Relaxed structures: F-43m AlP(110) on P-3m1 HfS2(0001)

6 cells of AlP(110) on 11 of HfS2(0001), with [1-1-1] along [5-4-10]; the film is strained by +2.8% and −3.6% in the plane and +0.1% along its normal. The learned potential PET-MAD placed the film on the substrate, for up to three pairs of terminations. DFT then relaxed up to 6 Å on each side of the interface, with the rest of the substrate held and the rest of the film rigid, and the same atoms of each slab alone.

The strained slab of F-43m AlP(110) alone (60 Al and 60 P atoms), relaxed in r2SCAN+rVV10:
120
Lattice="-1.8149 9.4306 0 -12.7044 -3.1435 0 0 0 32" pbc="T T F"
P -8.485 -1.225 7.123
P -2.132 0.346 7.123
P -11.207 1.394 7.122
P -4.854 2.965 7.123
P -13.929 4.013 7.123
P -7.577 5.585 7.124
Al -9.059 0.92 7.744
Al -2.706 2.491 7.744
Al -11.781 3.539 7.744
Al -5.429 5.11 7.744
Al -8.152 7.73 7.744
Al -1.799 9.302 7.744
Al -9.246 -2.174 9.149
Al -2.894 -0.602 9.149
Al -11.969 0.446 9.148
Al -5.617 2.017 9.149
Al -8.339 4.637 9.149
Al -1.987 6.209 9.149
P -11.562 -1.901 9.25
P -5.21 -0.33 9.25
P -1.58 3.862 9.25
P -10.655 4.91 9.25
P -4.302 6.481 9.25
P -7.932 2.29 9.25
P -8.401 -1.145 11.147
P -2.048 0.427 11.147
P -11.123 1.474 11.147
P -4.77 3.046 11.147
P -13.845 4.094 11.147
P -7.493 5.666 11.147
Al -12.428 -2.985 11.188
Al -6.077 -1.413 11.188
Al -8.799 1.207 11.188
Al -2.446 2.778 11.188
Al -11.521 3.826 11.188
Al -5.169 5.398 11.188
Al -9.248 -2.187 13.101
P -11.56 -1.911 13.101
Al -2.896 -0.615 13.101
P -5.208 -0.339 13.101
Al -11.97 0.433 13.101
Al -5.618 2.005 13.101
P -7.931 2.28 13.101
P -1.578 3.852 13.101
Al -8.341 4.624 13.101
P -10.653 4.9 13.101
Al -1.988 6.196 13.101
P -4.301 6.472 13.101
Al -12.424 -2.973 15.034
Al -6.072 -1.401 15.034
P -8.384 -1.125 15.034
P -2.032 0.447 15.034
Al -8.794 1.219 15.034
P -11.107 1.494 15.034
Al -2.442 2.791 15.034
P -4.755 3.066 15.034
Al -11.517 3.838 15.034
P -13.829 4.114 15.034
Al -5.164 5.41 15.034
P -7.477 5.686 15.034
Al -9.248 -2.187 16.967
P -11.56 -1.911 16.967
Al -2.896 -0.615 16.967
P -5.208 -0.339 16.967
Al -11.97 0.433 16.967
Al -5.618 2.005 16.967
P -7.931 2.28 16.967
P -1.578 3.852 16.967
Al -8.341 4.624 16.967
P -10.653 4.9 16.967
Al -1.988 6.196 16.967
P -4.301 6.472 16.967
Al -12.424 -2.973 18.9
Al -6.072 -1.401 18.9
P -8.384 -1.125 18.9
P -2.032 0.447 18.9
Al -8.794 1.219 18.9
P -11.107 1.494 18.9
Al -2.442 2.791 18.9
P -4.755 3.066 18.9
Al -11.517 3.838 18.9
P -13.829 4.114 18.9
Al -5.164 5.41 18.9
P -7.477 5.686 18.9
Al -9.254 -2.2 20.806
P -11.573 -1.93 20.847
Al -2.902 -0.628 20.806
P -5.221 -0.358 20.847
Al -11.976 0.419 20.806
Al -5.624 1.991 20.806
P -7.944 2.262 20.847
P -1.591 3.833 20.847
Al -8.346 4.611 20.806
P -10.666 4.881 20.847
Al -1.994 6.183 20.806
P -4.314 6.453 20.847
P -8.388 -1.123 22.743
P -2.035 0.449 22.743
P -11.11 1.497 22.743
P -4.758 3.069 22.743
P -13.832 4.117 22.743
P -7.48 5.688 22.743
Al -12.427 -2.966 22.84
Al -6.075 -1.394 22.84
Al -8.797 1.225 22.84
Al -2.445 2.797 22.84
Al -11.519 3.845 22.84
Al -5.167 5.417 22.84
Al -12.247 0.125 24.242
Al -5.895 1.697 24.242
Al -8.617 4.317 24.242
Al -2.265 5.888 24.242
Al -11.34 6.936 24.242
Al -4.987 8.508 24.242
P -11.664 -2.013 24.866
P -5.312 -0.441 24.866
P -8.034 2.178 24.866
P -1.682 3.75 24.866
P -10.756 4.798 24.866
P -4.404 6.37 24.866
